Relaxed point defects in CoNbO4 (P2/c)

Each is one defect in a periodic cell, named by the atoms that it adds and removes. Nearby atoms may have rearranged, and its site needn't be the most stable one. Unless it was free, the lattice is the bulk crystal's, which may come from another functional.

One O vacancy (Co16Nb16O63), relaxed in r2SCAN:
95
Lattice="8.9668 -5.4436 0.2347 -8.9668 -5.4436 -0.2347 -0.1671 16.3308 -9.8176" pbc="T T T"
O -1.401 7.555 -9.481
O -5.706 10.247 -9.546
O -1.454 13.004 -9.522
O 3.082 7.582 -9.413
O -1.208 10.243 -9.417
O 3.067 13.01 -9.396
O 3.268 10.285 -9.315
O 7.763 10.245 -9.171
Co -6.864 8.931 -8.771
Nb -4.606 6.453 -8.696
Nb -0.105 6.48 -8.596
Co -2.376 8.925 -8.615
Nb -0.177 11.904 -8.584
Nb 4.298 6.416 -8.491
Co 6.523 8.938 -8.458
Co 2.114 8.974 -8.548
O -3.538 4.863 -7.892
O -7.9 7.62 -7.888
O -3.549 10.227 -7.867
O 0.924 10.286 -7.774
O 0.973 4.838 -7.704
O -3.344 7.573 -7.744
O 1.104 7.619 -7.713
O 5.552 7.542 -7.598
O -1.421 3.218 -7.138
O -5.656 6.135 -7.101
O 3.129 3.305 -6.965
O -1.328 8.741 -7.035
O 3.163 8.907 -7.027
O -1.063 6.039 -6.909
O 3.35 5.99 -6.861
O 7.789 6.04 -6.762
Nb -0.186 4.296 -6.281
Nb -4.591 4.48 -6.25
Co -2.388 1.889 -6.247
Co -2.305 7.372 -6.169
Co 2.125 1.98 -6.087
Co 2.298 7.392 -6.094
Nb -0.039 9.866 -6.124
Nb 4.405 4.393 -6.018
O -3.372 3.269 -5.466
O -3.525 0.593 -5.438
O -7.822 3.304 -5.404
O -3.509 6.076 -5.396
O 0.976 0.623 -5.308
O 1.157 3.383 -5.246
O 5.673 3.286 -5.08
O -1.289 2.087 -4.711
O -5.756 2.153 -4.602
O -0.862 4.958 -4.617
O -1.124 -0.639 -4.52
O 3.148 2.167 -4.509
O 3.347 -0.609 -4.384
O 7.691 2.081 -4.357
O 3.331 4.825 -4.424
Nb -4.486 1.006 -3.793
Co -2.28 3.593 -3.779
Co -2.285 -1.969 -3.736
Nb -0.107 1 -3.712
Co 2.179 -1.939 -3.591
Nb 4.372 1.017 -3.551
Co 2.155 3.515 -3.641
Nb -0.202 -4.442 -3.43
O -8.007 -0.558 -3.096
O -3.471 -0.668 -2.971
O -3.309 -3.306 -2.876
O 1.194 -3.313 -2.762
O 0.983 -0.637 -2.836
O -3.284 2.066 -2.82
O 1.172 2.131 -2.786
O 5.432 -0.57 -2.709
O -5.791 -2.134 -2.29
O -1.276 -2.175 -2.138
O -1.219 -4.81 -1.981
O 3.194 -2.114 -2.003
O -1.084 0.622 -2.048
O 3.381 -4.831 -1.945
O 3.367 0.641 -1.942
O 7.744 -2.138 -1.818
Co -6.749 -3.505 -1.424
Nb -4.553 -0.961 -1.374
Co -2.341 -3.463 -1.261
Nb 0.009 -6.505 -1.154
Co 2.22 -3.494 -1.16
Nb -0.032 -0.996 -1.224
Nb 4.483 -1.022 -1.107
Co 6.711 -3.507 -1.023
O -7.911 -4.825 -0.612
O -3.461 -4.822 -0.515
O -3.248 -7.59 -0.386
O 1.015 -4.805 -0.403
O -3.285 -2.096 -0.438
O 1.256 -7.602 -0.299
O 5.523 -4.812 -0.284
O 1.222 -2.131 -0.297
